Relaxed structures from a DFT study of S on C's site at the Si core of the basal 30° Shockley partial in SiC (P63mc)

They can include metastable forms and reference structures, such as a clean host or a free molecule. Learned potentials proposed many of the starting structures, and made any amorphous part.

The defect in the perfect supercell (C447SSi448), relaxed in r2SCAN:
896
Lattice="18.6574 -20.1532 -1.5388 18.6574 20.1532 1.5388 0 0 12.3107" pbc="T T T"
Si 17.764 -17.617 0
C 17.763 -15.728 -0.004
Si 15.987 -15.107 0.001
Si 21.324 -15.108 0.002
C 15.99 -13.219 0
C 21.325 -13.222 -0.001
Si 14.214 -12.593 0.001
Si 19.544 -12.595 0.003
Si 24.878 -12.593 -0.001
C 14.214 -10.698 0
C 19.546 -10.699 0.001
C 24.877 -10.699 0
Si 10.662 -10.078 0
Si 15.992 -10.076 0.001
Si 21.323 -10.075 0
Si 26.654 -10.076 0
C 10.662 -8.188 -0.001
C 15.992 -8.187 0
C 21.323 -8.187 0
C 26.653 -8.188 0
Si 7.111 -7.561 -0.001
Si 12.44 -7.557 0
Si 17.769 -7.557 0
Si 23.1 -7.557 0
Si 28.43 -7.557 0
C 7.111 -5.665 -0.002
C 12.44 -5.662 -0.001
C 17.77 -5.662 0
C 23.1 -5.662 0
C 28.429 -5.663 0.001
Si 5.337 -5.045 -0.004
Si 10.665 -5.04 -0.001
Si 15.994 -5.039 0
Si 21.323 -5.039 0
Si 26.652 -5.039 0.001
Si 31.98 -5.041 0
C 5.337 -3.153 -0.002
C 10.665 -3.151 -0.001
C 15.994 -3.15 0
C 21.323 -3.15 0
C 26.652 -3.15 0.001
C 31.981 -3.152 0
Si 3.565 -2.529 -0.01
Si 8.891 -2.52 -0.003
Si 14.218 -2.519 -0.001
Si 19.547 -2.519 0
Si 24.875 -2.519 0.001
Si 30.203 -2.519 0.001
C 3.592 -0.626 -0.025
C 8.893 -0.625 -0.004
C 14.218 -0.625 -0.001
C 19.546 -0.625 0
C 24.874 -0.625 0.001
C 30.2 -0.624 0.001
C 35.509 -0.627 -0.019
Si 15.995 -0.002 -0.001
Si 21.323 -0.002 0
Si 26.65 -0.001 0.002
Si 31.974 0.002 0.004
C 18.673 -18.186 1.513
Si 20.437 -17.617 1.539
C 15.1 -15.728 1.537
C 20.441 -15.728 1.539
C 13.324 -13.223 1.54
C 18.657 -13.227 1.54
C 23.991 -13.222 1.539
Si 16.88 -12.595 1.542
Si 22.212 -12.591 1.539
C 11.549 -10.699 1.539
C 16.881 -10.698 1.539
C 22.212 -10.698 1.538
Si 13.326 -10.076 1.539
Si 18.657 -10.076 1.54
Si 23.988 -10.075 1.539
C 7.997 -8.19 1.538
C 13.327 -8.187 1.539
C 18.658 -8.187 1.539
C 23.988 -8.187 1.539
C 29.318 -8.189 1.539
Si 9.775 -7.559 1.538
Si 15.104 -7.557 1.539
Si 20.434 -7.557 1.539
Si 25.765 -7.557 1.539
C 9.776 -5.663 1.538
C 15.105 -5.662 1.539
C 20.435 -5.662 1.539
C 25.765 -5.663 1.539
C 31.095 -5.664 1.54
Si 8.001 -5.042 1.538
Si 13.329 -5.039 1.538
Si 18.658 -5.039 1.539
Si 23.988 -5.039 1.539
Si 29.317 -5.038 1.54
C 8.002 -3.152 1.537
C 13.329 -3.15 1.538
C 18.658 -3.15 1.539
C 23.987 -3.15 1.539
C 29.317 -3.15 1.54
Si 6.229 -2.521 1.536
Si 11.554 -2.519 1.538
Si 16.882 -2.519 1.538
Si 22.211 -2.519 1.539
Si 27.54 -2.519 1.54
Si 32.867 -2.518 1.54
C 6.235 -0.624 1.534
C 11.555 -0.625 1.537
C 16.882 -0.625 1.538
C 22.21 -0.625 1.539
C 27.538 -0.624 1.54
C 32.865 -0.624 1.536
Si 8.012 0.001 1.536
Si 13.331 -0.001 1.538
Si 18.659 -0.002 1.539
Si 23.987 -0.001 1.54
Si 29.316 0 1.542
Si 34.636 0.005 1.545
Si 2.906 0.084 1.531
C 2.696 1.915 1.532
C 8.005 1.89 1.537
C 13.33 1.887 1.538
C 18.658 1.887 1.539
C 23.986 1.887 1.539
C 29.312 1.889 1.539
C 34.647 1.892 1.543
Si 4.477 2.545 1.535
Si 9.781 2.521 1.537
Si 15.107 2.518 1.538
Si 20.435 2.517 1.539
Si 25.763 2.518 1.54
Si 31.09 2.519 1.541
C 4.452 4.427 1.536
C 9.777 4.415 1.538
C 15.105 4.412 1.538
C 20.434 4.412 1.539
C 25.763 4.413 1.54
C 31.092 4.415 1.54
Si 8.001 5.041 1.538
Si 13.329 5.036 1.538
Si 18.658 5.035 1.538
Si 23.988 5.036 1.539
Si 29.317 5.038 1.54
C 7.998 6.928 1.538
C 13.327 6.925 1.538
C 18.657 6.923 1.538
C 23.988 6.925 1.539
C 29.317 6.927 1.54
Si 11.55 7.557 1.538
Si 16.881 7.553 1.538
Si 22.212 7.553 1.538
Si 27.541 7.556 1.539
C 16.88 9.447 1.538
C 22.212 9.448 1.538
C 11.549 9.451 1.538
C 27.541 9.452 1.538
Si 13.325 10.073 1.538
Si 18.657 10.068 1.538
Si 23.989 10.071 1.537
C 13.325 11.961 1.539
C 18.657 11.957 1.536
C 23.99 11.96 1.536
Si 15.101 12.589 1.537
Si 20.435 12.582 1.536
C 15.1 14.482 1.536
C 20.435 14.479 1.536
Si 18.647 15.074 1.524
C 18.647 16.972 1.52
Si 16.864 17.622 1.535
Si 18.648 -15.123 1.552
S 0.856 -0.594 1.597
Si 17.75 -17.695 3.104
C 17.76 -15.745 3.089
Si 15.995 -15.117 3.083
Si 21.325 -15.107 3.078
C 15.989 -13.222 3.079
C 21.325 -13.219 3.078
Si 14.214 -12.594 3.079
Si 19.544 -12.594 3.079
Si 24.878 -12.593 3.078
C 14.214 -10.698 3.078
C 19.546 -10.698 3.078
C 24.877 -10.699 3.078
Si 10.661 -10.077 3.078
Si 15.992 -10.076 3.078
Si 21.323 -10.076 3.078
Si 26.654 -10.076 3.078
C 10.662 -8.188 3.077
C 15.992 -8.187 3.078
C 21.323 -8.187 3.078
C 26.653 -8.188 3.078
Si 7.111 -7.561 3.077
Si 12.44 -7.557 3.078
Si 17.769 -7.557 3.078
Si 23.1 -7.556 3.078
Si 28.43 -7.557 3.078
C 7.112 -5.666 3.077
C 12.44 -5.662 3.077
C 17.77 -5.662 3.078
C 23.1 -5.662 3.078
C 28.43 -5.663 3.078
Si 5.338 -5.046 3.079
Si 10.665 -5.04 3.077
Si 15.993 -5.039 3.078
Si 21.323 -5.039 3.078
Si 26.653 -5.038 3.078
Si 31.982 -5.037 3.079
C 5.338 -3.155 3.074
C 10.665 -3.151 3.076
C 15.994 -3.15 3.077
C 21.323 -3.15 3.078
C 26.652 -3.15 3.078
C 31.984 -3.149 3.08
Si 3.565 -2.531 3.084
Si 8.891 -2.52 3.077
Si 14.218 -2.519 3.077
Si 19.547 -2.519 3.077
Si 24.876 -2.519 3.078
Si 30.206 -2.516 3.08
C 35.472 -0.659 3.064
C 3.591 -0.627 3.085
C 8.892 -0.625 3.077
C 14.218 -0.625 3.077
C 19.546 -0.625 3.077
C 24.874 -0.625 3.078
C 30.204 -0.623 3.079
Si 5.371 0.005 3.086
Si 10.669 0 3.077
Si 15.995 -0.002 3.077
Si 21.323 -0.002 3.078
Si 26.651 -0.001 3.079
Si 31.987 0.001 3.09
C 5.344 1.893 3.077
C 10.667 1.888 3.077
C 15.994 1.887 3.077
C 21.322 1.887 3.078
C 26.65 1.888 3.078
C 31.974 1.89 3.076
Si 7.12 2.525 3.079
Si 12.443 2.519 3.077
Si 17.77 2.517 3.077
Si 23.099 2.518 3.078
Si 28.428 2.519 3.079
Si 33.746 2.531 3.088
C 7.113 4.417 3.076
C 12.441 4.413 3.077
C 17.77 4.412 3.077
C 23.099 4.413 3.078
C 28.428 4.414 3.079
Si 5.337 5.045 3.08
Si 10.665 5.038 3.077
Si 15.993 5.035 3.077
Si 21.323 5.035 3.078
Si 26.653 5.037 3.079
Si 31.983 5.041 3.079
C 10.663 6.926 3.077
C 15.992 6.923 3.077
C 21.323 6.924 3.077
C 26.652 6.926 3.078
Si 8.886 7.559 3.077
Si 14.215 7.555 3.077
Si 19.546 7.553 3.077
Si 24.877 7.555 3.077
Si 30.206 7.558 3.079
C 14.214 9.449 3.077
C 19.546 9.447 3.077
C 24.877 9.45 3.077
C 8.885 9.453 3.078
Si 10.661 10.076 3.078
Si 15.99 10.07 3.077
Si 21.324 10.068 3.077
Si 26.654 10.074 3.077
C 15.99 11.958 3.077
C 21.325 11.958 3.076
Si 12.437 12.595 3.078
Si 17.765 12.581 3.077
Si 23.106 12.583 3.077
C 17.766 14.476 3.076
C 23.111 14.478 3.076
Si 15.985 15.103 3.075
Si 21.338 15.073 3.077
C 15.987 16.991 3.073
C 21.343 16.973 3.075
Si 19.545 17.395 3.076
Si 36.997 0.237 3.623
Si 20.43 -17.62 4.627
C 15.095 -15.725 4.626
C 20.438 -15.728 4.614
Si 18.649 -15.116 4.612
C 13.323 -13.222 4.618
C 18.657 -13.221 4.618
C 23.99 -13.225 4.616
Si 16.88 -12.593 4.616
Si 22.212 -12.592 4.617
C 11.548 -10.699 4.617
C 16.88 -10.697 4.617
C 22.212 -10.698 4.617
Si 13.326 -10.076 4.617
Si 18.657 -10.075 4.617
Si 23.988 -10.075 4.617
C 7.997 -8.19 4.616
C 13.327 -8.187 4.617
C 18.658 -8.186 4.617
C 23.988 -8.187 4.617
C 29.318 -8.189 4.616
Si 9.775 -7.558 4.616
Si 15.104 -7.557 4.616
Si 20.434 -7.556 4.617
Si 25.765 -7.557 4.617
C 9.775 -5.663 4.616
C 15.105 -5.662 4.616
C 20.435 -5.662 4.617
C 25.765 -5.662 4.617
C 31.094 -5.664 4.617
Si 8 -5.041 4.616
Si 13.329 -5.039 4.616
Si 18.658 -5.039 4.616
Si 23.988 -5.038 4.617
Si 29.318 -5.038 4.617
C 8.001 -3.152 4.615
C 13.329 -3.15 4.616
C 18.658 -3.15 4.616
C 23.987 -3.15 4.617
C 29.317 -3.151 4.617
Si 6.227 -2.521 4.617
Si 11.554 -2.52 4.616
Si 16.882 -2.519 4.616
Si 22.211 -2.519 4.617
Si 27.541 -2.518 4.617
Si 32.871 -2.504 4.621
C 6.235 -0.626 4.621
C 11.555 -0.625 4.615
C 16.882 -0.625 4.616
C 22.21 -0.625 4.617
C 27.538 -0.624 4.617
C 32.868 -0.615 4.63
Si 2.668 0.004 4.622
Si 8.01 0.001 4.618
Si 13.331 -0.001 4.616
Si 18.659 -0.002 4.616
Si 23.987 -0.001 4.617
Si 29.316 0 4.618
Si 34.684 0.039 4.644
C 2.666 1.891 4.615
C 8.004 1.889 4.616
C 13.33 1.887 4.616
C 18.658 1.887 4.616
C 23.986 1.887 4.617
C 29.314 1.889 4.618
C 34.597 1.924 4.627
Si 4.445 2.523 4.617
Si 9.78 2.52 4.616
Si 15.107 2.518 4.616
Si 20.435 2.517 4.617
Si 25.763 2.518 4.617
Si 31.094 2.52 4.62
C 4.446 4.417 4.615
C 9.777 4.414 4.616
C 15.105 4.412 4.616
C 20.434 4.412 4.616
C 25.763 4.413 4.617
C 31.093 4.416 4.618
Si 8 5.04 4.617
Si 13.329 5.036 4.616
Si 18.658 5.035 4.616
Si 23.988 5.035 4.617
Si 29.318 5.037 4.618
C 7.998 6.928 4.616
C 13.327 6.925 4.616
C 18.657 6.923 4.616
C 23.988 6.925 4.617
C 29.317 6.928 4.617
Si 11.551 7.557 4.616
Si 16.881 7.553 4.616
Si 22.212 7.553 4.616
Si 27.541 7.556 4.617
C 16.88 9.447 4.616
C 22.212 9.448 4.616
C 11.549 9.451 4.616
C 27.541 9.452 4.617
Si 13.326 10.074 4.616
Si 18.657 10.068 4.617
Si 23.99 10.07 4.617
C 13.325 11.962 4.617
C 18.657 11.957 4.617
C 23.991 11.959 4.617
Si 15.101 12.591 4.617
Si 20.435 12.581 4.618
C 15.102 14.485 4.617
C 20.436 14.476 4.617
Si 18.647 15.075 4.63
C 18.648 16.966 4.629
Si 16.864 17.627 4.615
C 18.673 -18.225 4.661
C 0.936 -0.66 4.654
Si 37.26 0.045 6.112
Si 17.767 -17.614 6.161
C 17.76 -15.723 6.162
Si 15.985 -15.104 6.158
Si 21.322 -15.11 6.152
C 15.989 -13.216 6.158
C 21.324 -13.222 6.156
Si 14.213 -12.591 6.156
Si 19.545 -12.591 6.154
Si 24.878 -12.594 6.155
C 14.214 -10.697 6.156
C 19.547 -10.697 6.156
C 24.877 -10.7 6.155
Si 10.661 -10.077 6.156
Si 15.992 -10.075 6.155
Si 21.323 -10.075 6.155
Si 26.654 -10.076 6.155
C 10.662 -8.188 6.155
C 15.992 -8.186 6.155
C 21.323 -8.186 6.155
C 26.653 -8.188 6.155
Si 7.109 -7.56 6.155
Si 12.44 -7.557 6.155
Si 17.77 -7.556 6.155
Si 23.1 -7.556 6.155
Si 28.43 -7.557 6.155
C 7.11 -5.664 6.154
C 12.44 -5.662 6.155
C 17.77 -5.661 6.155
C 23.1 -5.662 6.155
C 28.429 -5.663 6.155
Si 5.334 -5.042 6.154
Si 10.664 -5.04 6.155
Si 15.993 -5.039 6.155
Si 21.323 -5.038 6.155
Si 26.653 -5.038 6.156
Si 31.981 -5.038 6.156
C 5.334 -3.152 6.153
C 10.665 -3.151 6.154
C 15.994 -3.15 6.155
C 21.323 -3.15 6.155
C 26.652 -3.15 6.156
C 31.981 -3.151 6.156
Si 3.557 -2.519 6.154
Si 8.89 -2.52 6.154
Si 14.218 -2.519 6.155
Si 19.547 -2.519 6.155
Si 24.875 -2.519 6.155
Si 30.205 -2.517 6.156
C 3.563 -0.624 6.152
C 8.893 -0.625 6.155
C 14.219 -0.625 6.154
C 19.546 -0.625 6.155
C 24.874 -0.625 6.156
C 30.197 -0.624 6.16
C 35.508 -0.649 6.194
Si 5.336 0.002 6.157
Si 10.669 -0.001 6.155
Si 15.995 -0.002 6.155
Si 21.323 -0.002 6.155
Si 26.65 -0.001 6.156
Si 31.976 0.002 6.156
C 5.336 1.889 6.153
C 10.667 1.888 6.155
C 15.994 1.887 6.155
C 21.322 1.887 6.155
C 26.649 1.888 6.156
C 31.968 1.891 6.165
Si 7.112 2.521 6.154
Si 12.443 2.519 6.155
Si 17.771 2.517 6.155
Si 23.099 2.518 6.156
Si 28.427 2.519 6.157
Si 33.739 2.535 6.159
C 7.111 4.415 6.154
C 12.441 4.413 6.155
C 17.77 4.412 6.155
C 23.099 4.412 6.156
C 28.427 4.414 6.156
Si 5.333 5.04 6.155
Si 10.664 5.038 6.155
Si 15.993 5.035 6.155
Si 21.323 5.035 6.155
Si 26.652 5.037 6.156
Si 31.98 5.042 6.158
C 10.663 6.926 6.155
C 15.992 6.924 6.155
C 21.323 6.924 6.155
C 26.652 6.926 6.156
Si 8.886 7.559 6.155
Si 14.215 7.555 6.155
Si 19.546 7.553 6.155
Si 24.877 7.555 6.156
Si 30.205 7.559 6.156
C 14.214 9.449 6.155
C 19.546 9.447 6.155
C 24.877 9.45 6.156
C 8.885 9.453 6.155
Si 10.661 10.076 6.155
Si 15.99 10.07 6.155
Si 21.324 10.069 6.156
Si 26.654 10.074 6.155
C 15.989 11.957 6.155
C 21.325 11.958 6.156
Si 12.437 12.595 6.155
Si 17.765 12.582 6.159
Si 23.102 12.589 6.155
C 17.762 14.474 6.163
C 23.104 14.483 6.154
Si 15.985 15.11 6.158
Si 21.328 15.103 6.156
C 15.99 16.994 6.158
C 21.329 16.99 6.153
Si 19.553 17.627 6.162
Si 18.648 -20.146 7.65
C 18.652 -18.259 7.696
Si 20.43 -17.629 7.683
C 15.097 -15.732 7.697
C 20.432 -15.735 7.693
Si 18.654 -15.104 7.691
C 13.324 -13.223 7.695
C 18.658 -13.218 7.695
C 23.99 -13.225 7.694
Si 16.879 -12.59 7.695
Si 22.212 -12.593 7.693
C 11.549 -10.699 7.694
C 16.881 -10.696 7.695
C 22.212 -10.698 7.694
Si 13.326 -10.075 7.694
Si 18.658 -10.074 7.694
Si 23.988 -10.075 7.694
C 7.997 -8.189 7.694
C 13.327 -8.187 7.694
C 18.658 -8.186 7.694
C 23.988 -8.187 7.694
C 29.318 -8.189 7.694
Si 9.774 -7.558 7.694
Si 15.104 -7.556 7.694
Si 20.435 -7.556 7.694
Si 25.765 -7.557 7.694
C 9.775 -5.663 7.694
C 15.105 -5.662 7.694
C 20.435 -5.662 7.694
C 25.764 -5.662 7.694
C 31.093 -5.665 7.694
Si 7.999 -5.04 7.693
Si 13.329 -5.039 7.694
Si 18.658 -5.039 7.694
Si 23.988 -5.038 7.694
Si 29.316 -5.039 7.694
C 7.999 -3.151 7.693
C 13.33 -3.15 7.693
C 18.658 -3.15 7.694
C 23.987 -3.15 7.694
C 29.315 -3.151 7.695
Si 6.224 -2.519 7.691
Si 11.554 -2.52 7.693
Si 16.882 -2.519 7.694
Si 22.211 -2.519 7.694
Si 27.539 -2.519 7.695
Si 32.867 -2.519 7.695
C 0.878 -0.616 7.677
C 6.227 -0.625 7.691
C 11.556 -0.625 7.692
C 16.882 -0.625 7.694
C 22.21 -0.625 7.694
C 27.535 -0.625 7.696
C 32.857 -0.624 7.701
Si 2.653 0.003 7.683
Si 8.003 0 7.692
Si 13.332 -0.001 7.693
Si 18.659 -0.002 7.694
Si 23.986 -0.001 7.694
Si 29.31 0 7.695
Si 34.632 0 7.698
C 2.673 1.89 7.694
C 8.002 1.888 7.692
C 13.331 1.887 7.693
C 18.658 1.887 7.694
C 23.986 1.887 7.695
C 29.308 1.889 7.698
C 34.642 1.895 7.696
Si 4.446 2.519 7.692
Si 9.778 2.52 7.693
Si 15.107 2.518 7.694
Si 20.435 2.517 7.694
Si 25.763 2.518 7.695
Si 31.084 2.52 7.697
C 4.444 4.415 7.693
C 9.776 4.414 7.693
C 15.105 4.412 7.694
C 20.434 4.412 7.694
C 25.763 4.413 7.695
C 31.089 4.417 7.697
Si 7.999 5.039 7.693
Si 13.329 5.037 7.693
Si 18.658 5.035 7.694
Si 23.988 5.036 7.695
Si 29.315 5.038 7.696
C 7.998 6.927 7.694
C 13.328 6.925 7.694
C 18.657 6.923 7.694
C 23.988 6.925 7.694
C 29.316 6.928 7.695
Si 11.551 7.557 7.694
Si 16.881 7.554 7.694
Si 22.212 7.554 7.694
Si 27.541 7.557 7.695
C 16.88 9.448 7.694
C 22.212 9.449 7.694
C 11.55 9.451 7.694
C 27.541 9.452 7.694
Si 13.326 10.074 7.694
Si 18.657 10.069 7.694
Si 23.989 10.072 7.694
C 13.325 11.961 7.694
C 18.658 11.957 7.695
C 23.989 11.962 7.694
Si 15.101 12.591 7.694
Si 20.434 12.59 7.694
C 15.099 14.484 7.695
C 20.434 14.485 7.693
Si 18.654 15.11 7.696
C 18.653 16.994 7.692
Si 16.87 17.631 7.703
Si 17.751 -17.608 9.21
C 17.764 -15.724 9.23
Si 15.984 -15.107 9.233
Si 21.322 -15.111 9.23
C 15.99 -13.22 9.234
C 21.324 -13.224 9.233
Si 14.213 -12.592 9.234
Si 19.546 -12.59 9.233
Si 24.878 -12.593 9.231
C 14.214 -10.698 9.233
C 19.547 -10.697 9.234
C 24.877 -10.699 9.232
Si 10.662 -10.077 9.233
Si 15.992 -10.075 9.233
Si 21.323 -10.074 9.233
Si 26.654 -10.076 9.232
C 10.662 -8.188 9.233
C 15.992 -8.186 9.233
C 21.323 -8.186 9.233
C 26.653 -8.188 9.233
Si 7.109 -7.559 9.232
Si 12.44 -7.557 9.233
Si 17.77 -7.556 9.233
Si 23.1 -7.556 9.233
Si 28.429 -7.557 9.233
C 7.109 -5.663 9.232
C 12.44 -5.662 9.233
C 17.77 -5.662 9.233
C 23.1 -5.662 9.233
C 28.429 -5.663 9.233
Si 5.332 -5.04 9.23
Si 10.664 -5.04 9.232
Si 15.994 -5.039 9.233
Si 21.323 -5.038 9.233
Si 26.652 -5.038 9.233
Si 31.979 -5.041 9.233
C 5.332 -3.15 9.23
C 10.665 -3.151 9.232
C 15.994 -3.15 9.233
C 21.323 -3.15 9.233
C 26.651 -3.15 9.234
C 31.979 -3.153 9.234
Si 3.555 -2.517 9.224
Si 8.89 -2.52 9.23
Si 14.218 -2.519 9.232
Si 19.547 -2.519 9.233
Si 24.875 -2.519 9.233
Si 30.202 -2.519 9.234
C 3.557 -0.623 9.226
C 8.894 -0.625 9.228
C 14.219 -0.625 9.232
C 19.546 -0.625 9.233
C 24.873 -0.625 9.234
C 30.195 -0.625 9.235
C 35.529 -0.624 9.233
Si 5.336 0.002 9.225
Si 10.67 0 9.23
Si 15.995 -0.002 9.232
Si 21.323 -0.002 9.233
Si 26.649 -0.001 9.234
Si 31.967 0.003 9.23
C 5.338 1.889 9.231
C 10.668 1.888 9.231
C 15.994 1.887 9.232
C 21.322 1.887 9.233
C 26.648 1.888 9.235
C 31.974 1.891 9.236
Si 7.114 2.521 9.231
Si 12.443 2.519 9.232
Si 17.771 2.517 9.233
Si 23.099 2.518 9.233
Si 28.424 2.519 9.235
Si 33.749 2.526 9.229
C 7.111 4.415 9.232
C 12.441 4.413 9.232
C 17.77 4.412 9.233
C 23.099 4.412 9.233
C 28.426 4.415 9.235
Si 5.333 5.04 9.23
Si 10.665 5.038 9.232
Si 15.993 5.035 9.232
Si 21.323 5.035 9.233
Si 26.651 5.037 9.234
Si 31.978 5.041 9.235
C 10.663 6.926 9.232
C 15.992 6.924 9.232
C 21.323 6.923 9.233
C 26.652 6.926 9.233
Si 8.886 7.559 9.232
Si 14.216 7.555 9.232
Si 19.546 7.553 9.233
Si 24.876 7.555 9.233
Si 30.205 7.559 9.234
C 14.215 9.449 9.233
C 19.547 9.447 9.232
C 8.885 9.453 9.232
C 24.877 9.451 9.233
Si 10.661 10.076 9.233
Si 15.991 10.071 9.232
Si 21.323 10.072 9.232
Si 26.654 10.075 9.233
C 15.991 11.959 9.233
C 21.323 11.961 9.232
Si 12.436 12.594 9.233
Si 17.767 12.589 9.232
Si 23.1 12.593 9.232
C 17.766 14.483 9.232
C 23.099 14.49 9.231
Si 15.986 15.106 9.235
Si 21.322 15.114 9.23
C 15.984 16.988 9.238
C 21.32 17.004 9.229
Si 19.54 17.648 9.223
C 18.647 -18.238 10.75
C 0.89 -0.626 10.735
Si 34.618 0.007 10.75
Si 20.439 -17.624 10.761
C 15.1 -15.735 10.772
C 20.434 -15.736 10.772
Si 18.653 -15.107 10.773
C 13.325 -13.224 10.773
C 18.658 -13.221 10.771
C 23.991 -13.222 10.77
Si 16.879 -12.591 10.773
Si 22.212 -12.592 10.771
C 11.549 -10.7 10.772
C 16.881 -10.697 10.772
C 22.212 -10.698 10.771
Si 13.327 -10.076 10.772
Si 18.658 -10.075 10.773
Si 23.988 -10.075 10.771
C 7.997 -8.189 10.771
C 13.327 -8.187 10.772
C 18.658 -8.186 10.772
C 23.988 -8.187 10.772
C 29.318 -8.19 10.772
Si 9.775 -7.558 10.771
Si 15.104 -7.557 10.772
Si 20.434 -7.556 10.772
Si 25.765 -7.557 10.772
C 9.775 -5.663 10.771
C 15.105 -5.662 10.772
C 20.435 -5.662 10.772
C 25.764 -5.662 10.772
C 31.093 -5.665 10.772
Si 8 -5.041 10.77
Si 13.329 -5.039 10.771
Si 18.658 -5.039 10.772
Si 23.988 -5.039 10.772
Si 29.316 -5.039 10.772
C 8.001 -3.152 10.77
C 13.329 -3.15 10.771
C 18.658 -3.15 10.772
C 23.987 -3.15 10.772
C 29.315 -3.151 10.773
Si 6.227 -2.521 10.766
Si 11.554 -2.519 10.77
Si 16.882 -2.519 10.771
Si 22.211 -2.519 10.772
Si 27.539 -2.519 10.773
Si 32.863 -2.52 10.771
C 6.238 -0.626 10.758
C 11.555 -0.625 10.77
C 16.882 -0.625 10.771
C 22.21 -0.625 10.772
C 27.536 -0.624 10.773
C 32.855 -0.625 10.769
Si 2.673 0.01 10.754
Si 8.012 0.001 10.764
Si 13.332 -0.001 10.771
Si 18.659 -0.002 10.772
Si 23.986 -0.001 10.773
Si 29.311 0 10.774
C 2.669 1.892 10.767
C 8.006 1.889 10.768
C 13.331 1.887 10.771
C 18.658 1.887 10.772
C 23.985 1.887 10.773
C 29.313 1.889 10.774
C 34.638 1.895 10.77
Si 4.45 2.524 10.766
Si 9.781 2.52 10.769
Si 15.107 2.518 10.771
Si 20.435 2.517 10.772
Si 25.762 2.518 10.773
Si 31.09 2.521 10.774
C 4.444 4.417 10.771
C 9.777 4.414 10.77
C 15.105 4.412 10.771
C 20.434 4.412 10.772
C 25.763 4.413 10.773
C 31.091 4.416 10.774
Si 8.001 5.04 10.769
Si 13.329 5.037 10.771
Si 18.658 5.035 10.771
Si 23.987 5.036 10.772
Si 29.315 5.038 10.773
C 7.998 6.928 10.771
C 13.327 6.925 10.771
C 18.658 6.923 10.771
C 23.987 6.925 10.772
C 29.317 6.928 10.773
Si 11.551 7.557 10.771
Si 16.881 7.553 10.771
Si 22.211 7.554 10.771
Si 27.541 7.557 10.772
C 16.881 9.448 10.771
C 22.212 9.449 10.771
C 11.549 9.451 10.771
C 27.542 9.452 10.772
Si 13.326 10.073 10.771
Si 18.658 10.069 10.771
Si 23.989 10.073 10.771
C 13.324 11.961 10.772
C 18.658 11.958 10.77
C 23.989 11.963 10.771
Si 15.1 12.589 10.771
Si 20.434 12.591 10.77
C 15.098 14.482 10.772
C 20.433 14.489 10.77
Si 18.654 15.11 10.765
C 18.653 17 10.767
Si 16.872 17.633 10.767
Si 37.196 0.085 12.1
Si 5.374 0.005 12.292
Si 10.67 0 12.308
C 5.347 1.893 12.304
C 10.667 1.888 12.309
C 15.994 1.887 12.31
C 21.322 1.887 12.311
C 26.649 1.888 12.312
C 31.978 1.89 12.312
Si 7.123 2.525 12.305
Si 12.443 2.519 12.309
Si 17.77 2.517 12.31
Si 23.099 2.518 12.311
Si 28.426 2.519 12.312
Si 33.754 2.524 12.313
C 7.113 4.417 12.308
C 12.441 4.413 12.31
C 17.77 4.412 12.31
C 23.099 4.412 12.311
C 28.427 4.414 12.312
Si 5.337 5.046 12.306
Si 10.665 5.038 12.309
Si 15.993 5.035 12.31
Si 21.323 5.035 12.311
Si 26.652 5.037 12.312
Si 31.98 5.039 12.312
C 10.663 6.926 12.31
C 15.992 6.924 12.31
C 21.323 6.924 12.31
C 26.652 6.926 12.311
Si 8.886 7.559 12.31
Si 14.215 7.555 12.31
Si 19.546 7.553 12.31
Si 24.877 7.555 12.31
Si 30.206 7.558 12.312
C 14.214 9.449 12.31
C 19.546 9.448 12.31
C 8.885 9.453 12.31
C 24.877 9.45 12.309
Si 10.661 10.076 12.31
Si 15.991 10.069 12.31
Si 21.323 10.07 12.309
Si 26.654 10.074 12.31
C 15.99 11.957 12.31
C 21.324 11.96 12.308
Si 12.436 12.594 12.311
Si 17.765 12.582 12.305
Si 23.101 12.591 12.309
C 17.762 14.476 12.301
C 23.1 14.489 12.309
Si 15.984 15.107 12.307
Si 21.324 15.108 12.306
C 15.987 16.997 12.308
C 21.323 17.005 12.308
Si 19.544 17.626 12.295
